Relaxed structures from a DFT study of BOC(CH3)(CHC(CH3)(O)) adsorbed on Mo(321)

They can include metastable forms and reference structures, such as a clean host or a free molecule. Learned potentials proposed many of the starting structures, and made any amorphous part.

A slab (BC5H7Mo66O2), relaxed in rev-vdW-DF2 with the first 30 atoms held:
81
Lattice="9.9571 0 0 -1.9914 11.1768 0 0 0 25" pbc="T T F"
Mo 0 0 6
Mo 7.966 1.863 6
Mo 5.974 3.726 6
Mo 3.983 5.588 6
Mo 1.991 7.451 6
Mo 0 9.314 6
Mo 2.987 0.532 6.841
Mo 0.996 2.395 6.841
Mo 8.961 4.258 6.841
Mo 6.97 6.121 6.841
Mo 4.978 7.983 6.841
Mo 2.987 9.846 6.841
Mo 5.974 1.065 7.683
Mo 3.983 2.927 7.683
Mo 1.991 4.79 7.683
Mo 0 6.653 7.683
Mo 7.966 8.516 7.683
Mo 5.974 10.379 7.683
Mo 8.961 1.597 8.525
Mo 6.97 3.46 8.525
Mo 4.978 5.322 8.525
Mo 2.987 7.185 8.525
Mo 0.996 9.048 8.525
Mo -0.996 10.911 8.525
Mo 3.983 0.266 9.366
Mo 1.991 2.129 9.366
Mo 0 3.992 9.366
Mo 7.966 5.854 9.366
Mo 5.974 7.717 9.366
Mo 3.983 9.58 9.366
Mo 6.988 0.811 10.211
Mo 5 2.657 10.221
Mo 3.007 4.515 10.216
Mo 1.009 6.378 10.209
Mo -0.994 8.239 10.191
Mo 6.983 10.111 10.22
Mo 0.035 1.306 11.071
Mo 8.004 3.174 11.081
Mo 6.02 5.037 11.07
Mo 4.022 6.903 11.06
Mo 2.02 8.754 11.06
Mo 0.039 10.616 11.069
Mo 4.997 9.337 11.833
Mo 3.016 1.826 11.912
Mo 1.019 3.71 11.93
Mo -0.965 5.584 11.907
Mo 6.968 7.469 11.887
Mo 3.014 11.152 11.911
Mo -0.041 7.978 12.735
Mo 7.972 0.508 12.778
Mo 5.993 2.376 12.774
Mo 4.013 4.23 12.769
Mo 2.048 6.085 12.752
Mo 7.949 9.834 12.757
Mo 4.984 6.695 13.445
Mo 0.966 1.059 13.469
Mo 8.928 2.974 13.487
Mo 6.992 4.842 13.494
Mo 2.982 8.504 13.506
Mo 0.952 10.368 13.54
Mo 3.936 1.552 14.224
Mo 1.966 3.412 14.218
Mo 3.969 10.862 14.231
Mo 0.004 5.45 14.336
Mo 5.918 9.062 14.305
Mo 7.919 7.152 14.354
B 1.278 7.495 14.535
O 0.95 6.835 15.772
O 7.1 8.381 15.893
C -0.471 6.941 16.192
H 7.54 11.025 16.358
C 8.103 8.986 16.614
C -0.681 8.332 16.7
H -0.45 4.869 16.911
H 0.159 8.785 17.236
C 7.772 10.321 17.179
C -0.69 5.889 17.271
H 8.209 5.89 17.57
H 6.879 10.259 17.822
H -1.346 10.723 17.762
H -0.063 6.096 18.157

A slab (BC5H7Mo66O2), relaxed in rev-vdW-DF2 with the first 30 atoms held:
81
Lattice="9.9571 0 0 -1.9914 11.1768 0 0 0 25" pbc="T T F"
Mo 0 0 6
Mo 7.966 1.863 6
Mo 5.974 3.726 6
Mo 3.983 5.588 6
Mo 1.991 7.451 6
Mo 0 9.314 6
Mo 2.987 0.532 6.841
Mo 0.996 2.395 6.841
Mo 8.961 4.258 6.841
Mo 6.97 6.121 6.841
Mo 4.978 7.983 6.841
Mo 2.987 9.846 6.841
Mo 5.974 1.065 7.683
Mo 3.983 2.927 7.683
Mo 1.991 4.79 7.683
Mo 0 6.653 7.683
Mo 7.966 8.516 7.683
Mo 5.974 10.379 7.683
Mo 8.961 1.597 8.525
Mo 6.97 3.46 8.525
Mo 4.978 5.322 8.525
Mo 2.987 7.185 8.525
Mo 0.996 9.048 8.525
Mo -0.996 10.911 8.525
Mo 3.983 0.266 9.366
Mo 1.991 2.129 9.366
Mo 0 3.992 9.366
Mo 7.966 5.854 9.366
Mo 5.974 7.717 9.366
Mo 3.983 9.58 9.366
Mo 6.984 0.799 10.219
Mo 4.996 2.673 10.212
Mo 3.012 4.518 10.222
Mo 1.019 6.379 10.219
Mo -0.982 8.239 10.21
Mo 6.977 10.108 10.2
Mo 0.038 1.309 11.063
Mo 8.001 3.171 11.068
Mo 6.021 5.038 11.075
Mo 4.036 6.891 11.074
Mo 2.03 8.761 11.063
Mo 0.03 10.608 11.065
Mo 4.998 0.022 11.842
Mo 3.018 1.833 11.912
Mo 1.026 3.691 11.907
Mo -0.965 5.567 11.917
Mo 6.995 7.457 11.933
Mo 4.977 9.337 11.866
Mo 7.935 9.855 12.707
Mo 7.957 0.514 12.761
Mo 5.984 2.368 12.776
Mo 4.003 4.244 12.774
Mo 2.025 6.086 12.772
Mo 0.06 7.946 12.793
Mo 3.001 8.536 13.43
Mo 0.956 1.061 13.524
Mo 8.928 2.927 13.473
Mo 6.938 4.814 13.489
Mo 4.998 6.677 13.482
Mo 0.991 10.374 13.522
Mo 3.957 1.547 14.237
Mo 1.943 3.419 14.221
Mo -0.021 5.279 14.23
Mo 8.056 7.226 14.279
Mo 3.907 10.92 14.305
Mo 5.91 9.094 14.395
B -0.718 9.356 14.53
O -1.283 8.872 15.762
H 0.225 0.341 15.996
O 4.806 10.126 16.021
C 7.402 9.507 16.073
H 3.055 8.152 16.412
C 5.079 8.864 16.494
C 6.452 8.555 16.599
C 7.603 10.869 16.672
H 8.633 0.184 16.863
H 6.754 7.557 16.939
C 3.952 8.055 17.044
H 4.226 6.992 17.108
H -1.797 10.785 17.623
H 3.69 8.411 18.055

A slab (BC5H7Mo66O2), relaxed in rev-vdW-DF2 with the first 30 atoms held:
81
Lattice="9.9571 0 0 -1.9914 11.1768 0 0 0 25" pbc="T T F"
Mo 0 0 6
Mo 7.966 1.863 6
Mo 5.974 3.726 6
Mo 3.983 5.588 6
Mo 1.991 7.451 6
Mo 0 9.314 6
Mo 2.987 0.532 6.841
Mo 0.996 2.395 6.841
Mo 8.961 4.258 6.841
Mo 6.97 6.121 6.841
Mo 4.978 7.983 6.841
Mo 2.987 9.846 6.841
Mo 5.974 1.065 7.683
Mo 3.983 2.927 7.683
Mo 1.991 4.79 7.683
Mo 0 6.653 7.683
Mo 7.966 8.516 7.683
Mo 5.974 10.379 7.683
Mo 8.961 1.597 8.525
Mo 6.97 3.46 8.525
Mo 4.978 5.322 8.525
Mo 2.987 7.185 8.525
Mo 0.996 9.048 8.525
Mo -0.996 10.911 8.525
Mo 3.983 0.266 9.366
Mo 1.991 2.129 9.366
Mo 0 3.992 9.366
Mo 7.966 5.854 9.366
Mo 5.974 7.717 9.366
Mo 3.983 9.58 9.366
Mo 6.989 0.805 10.22
Mo 5.005 2.66 10.218
Mo 3 4.522 10.194
Mo 1.015 6.377 10.22
Mo -0.976 8.245 10.208
Mo 6.986 10.106 10.217
Mo 0.034 1.307 11.066
Mo 8.002 3.19 11.09
Mo 6.014 5.034 11.058
Mo 4.02 6.897 11.061
Mo 2.036 8.757 11.065
Mo 0.037 10.621 11.063
Mo 3.022 1.833 11.894
Mo 1.025 3.711 11.913
Mo -0.958 5.595 11.918
Mo 6.984 7.431 11.893
Mo 4.996 9.32 11.877
Mo 3.032 11.149 11.899
Mo 3.98 4.254 12.723
Mo 7.997 0.502 12.783
Mo 6.01 2.366 12.797
Mo 2.01 6.113 12.775
Mo 0.041 8.001 12.769
Mo 7.972 9.818 12.754
Mo 0.974 1.078 13.478
Mo 8.968 2.943 13.489
Mo 4.991 6.721 13.485
Mo 2.986 8.559 13.477
Mo 0.957 10.378 13.486
Mo 6.921 4.77 13.629
Mo 3.973 1.541 14.216
Mo 1.999 3.457 14.22
Mo 0.006 5.316 14.228
Mo 7.992 7.212 14.288
Mo 5.933 9.082 14.331
Mo 3.979 10.862 14.252
B 4.949 3.651 14.62
H 5.279 6.259 15.712
C 6.467 4.462 15.849
C 6.348 5.91 15.755
O 6.916 8.213 15.926
O 5.168 3.853 15.977
C 7.249 6.912 16.307
H 7.493 2.666 16.387
H 8.485 4.128 16.584
C 7.468 3.723 16.694
C 7.974 6.853 17.62
H -1.209 7.633 17.648
H 7.174 3.764 17.761
H 8.447 5.881 17.79
H 7.269 7.041 18.45

A slab (BC5H7Mo66O2), relaxed in rev-vdW-DF2 with the first 30 atoms held:
81
Lattice="9.9571 0 0 -1.9914 11.1768 0 0 0 25" pbc="T T F"
Mo 0 0 6
Mo 7.966 1.863 6
Mo 5.974 3.726 6
Mo 3.983 5.588 6
Mo 1.991 7.451 6
Mo 0 9.314 6
Mo 2.987 0.532 6.841
Mo 0.996 2.395 6.841
Mo 8.961 4.258 6.841
Mo 6.97 6.121 6.841
Mo 4.978 7.983 6.841
Mo 2.987 9.846 6.841
Mo 5.974 1.065 7.683
Mo 3.983 2.927 7.683
Mo 1.991 4.79 7.683
Mo 0 6.653 7.683
Mo 7.966 8.516 7.683
Mo 5.974 10.379 7.683
Mo 8.961 1.597 8.525
Mo 6.97 3.46 8.525
Mo 4.978 5.322 8.525
Mo 2.987 7.185 8.525
Mo 0.996 9.048 8.525
Mo -0.996 10.911 8.525
Mo 3.983 0.266 9.366
Mo 1.991 2.129 9.366
Mo 0 3.992 9.366
Mo 7.966 5.854 9.366
Mo 5.974 7.717 9.366
Mo 3.983 9.58 9.366
Mo 6.994 0.789 10.222
Mo 4.996 2.663 10.22
Mo 3 4.513 10.219
Mo 1.009 6.379 10.213
Mo -0.977 8.252 10.211
Mo 6.992 10.115 10.209
Mo 0.053 1.306 11.078
Mo 8.011 3.166 11.064
Mo 6.001 5.027 11.056
Mo 4.018 6.887 11.057
Mo 2.039 8.761 11.065
Mo 0.042 10.619 11.077
Mo 8.95 5.584 11.848
Mo 6.983 7.446 11.847
Mo 3.014 1.847 11.932
Mo 1.012 3.713 11.936
Mo 5.018 9.304 11.91
Mo 3.039 11.174 11.891
Mo 1.99 6.103 12.747
Mo 7.995 0.536 12.77
Mo 5.979 2.391 12.766
Mo 3.968 4.24 12.795
Mo 0.018 7.932 12.77
Mo 7.972 9.82 12.799
Mo 0.979 1.111 13.525
Mo 8.935 2.926 13.465
Mo 6.966 4.809 13.45
Mo 5 6.679 13.454
Mo 2.973 8.523 13.466
Mo 0.976 10.373 13.498
Mo 3.97 1.562 14.238
Mo 5.939 9.046 14.241
Mo 3.961 10.893 14.213
Mo 1.978 3.493 14.331
Mo -0.021 5.334 14.313
Mo 7.988 7.17 14.326
B -0.656 9.182 14.696
H 2.886 6.651 15.836
O 1.073 4.732 15.994
O -0.441 8.954 16.056
C 0.845 6.096 16.185
H 1.762 8.031 16.151
C -1.219 7.765 16.32
C -0.54 6.455 16.368
C 2.012 6.99 16.417
H 8.795 5.676 16.825
H 7.091 8.912 17.117
C 7.708 8.041 17.391
H 2.286 6.984 17.488
H 7.046 7.177 17.547
H 8.209 8.275 18.35

A slab (BC5H7Mo66O2), relaxed in rev-vdW-DF2 with the first 30 atoms held:
81
Lattice="9.9571 0 0 -1.9914 11.1768 0 0 0 25" pbc="T T F"
Mo 0 0 6
Mo 7.966 1.863 6
Mo 5.974 3.726 6
Mo 3.983 5.588 6
Mo 1.991 7.451 6
Mo 0 9.314 6
Mo 2.987 0.532 6.841
Mo 0.996 2.395 6.841
Mo 8.961 4.258 6.841
Mo 6.97 6.121 6.841
Mo 4.978 7.983 6.841
Mo 2.987 9.846 6.841
Mo 5.974 1.065 7.683
Mo 3.983 2.927 7.683
Mo 1.991 4.79 7.683
Mo 0 6.653 7.683
Mo 7.966 8.516 7.683
Mo 5.974 10.379 7.683
Mo 8.961 1.597 8.525
Mo 6.97 3.46 8.525
Mo 4.978 5.322 8.525
Mo 2.987 7.185 8.525
Mo 0.996 9.048 8.525
Mo -0.996 10.911 8.525
Mo 3.983 0.266 9.366
Mo 1.991 2.129 9.366
Mo 0 3.992 9.366
Mo 7.966 5.854 9.366
Mo 5.974 7.717 9.366
Mo 3.983 9.58 9.366
Mo 6.984 0.793 10.216
Mo 4.994 2.643 10.222
Mo 3.006 4.527 10.223
Mo 1.021 6.385 10.216
Mo -0.983 8.249 10.184
Mo 6.98 10.102 10.215
Mo 0.03 10.619 11.028
Mo 0.036 1.306 11.062
Mo 8.001 3.169 11.068
Mo 6.009 5.027 11.066
Mo 4.018 6.912 11.084
Mo 2.03 8.769 11.062
Mo 2.99 1.844 11.866
Mo 1.037 3.702 11.901
Mo -0.958 5.56 11.897
Mo 7.008 7.432 11.906
Mo 5.034 9.316 11.902
Mo 3.011 11.145 11.95
Mo 0.015 7.992 12.71
Mo 7.997 0.546 12.776
Mo 5.961 2.361 12.776
Mo 4.016 4.218 12.783
Mo 2.026 6.088 12.802
Mo 8.005 9.845 12.757
Mo 0.999 1.098 13.465
Mo 8.911 2.946 13.487
Mo 6.951 4.8 13.481
Mo 4.996 6.674 13.481
Mo 2.98 8.478 13.622
Mo 0.983 10.425 13.583
Mo 1.987 3.401 14.235
Mo 0.001 5.306 14.226
Mo 7.982 7.182 14.213
Mo 6.013 9.051 14.213
Mo 3.916 1.588 14.334
Mo 4.066 10.921 14.306
B 0.981 7.509 14.615
C 2.767 9.498 15.75
C 1.843 10.681 15.82
O 4.778 0.63 15.895
C 2.477 8.091 15.862
O 1.114 7.706 15.992
H 3.753 9.723 16.238
H 3.285 6.139 16.275
C 3.381 7.173 16.64
H 4.437 7.474 16.556
H 0.11 9.899 16.832
H 2.263 0.497 16.926
C 0.827 10.725 16.942
H 3.085 7.194 17.705
H 1.332 10.625 17.92
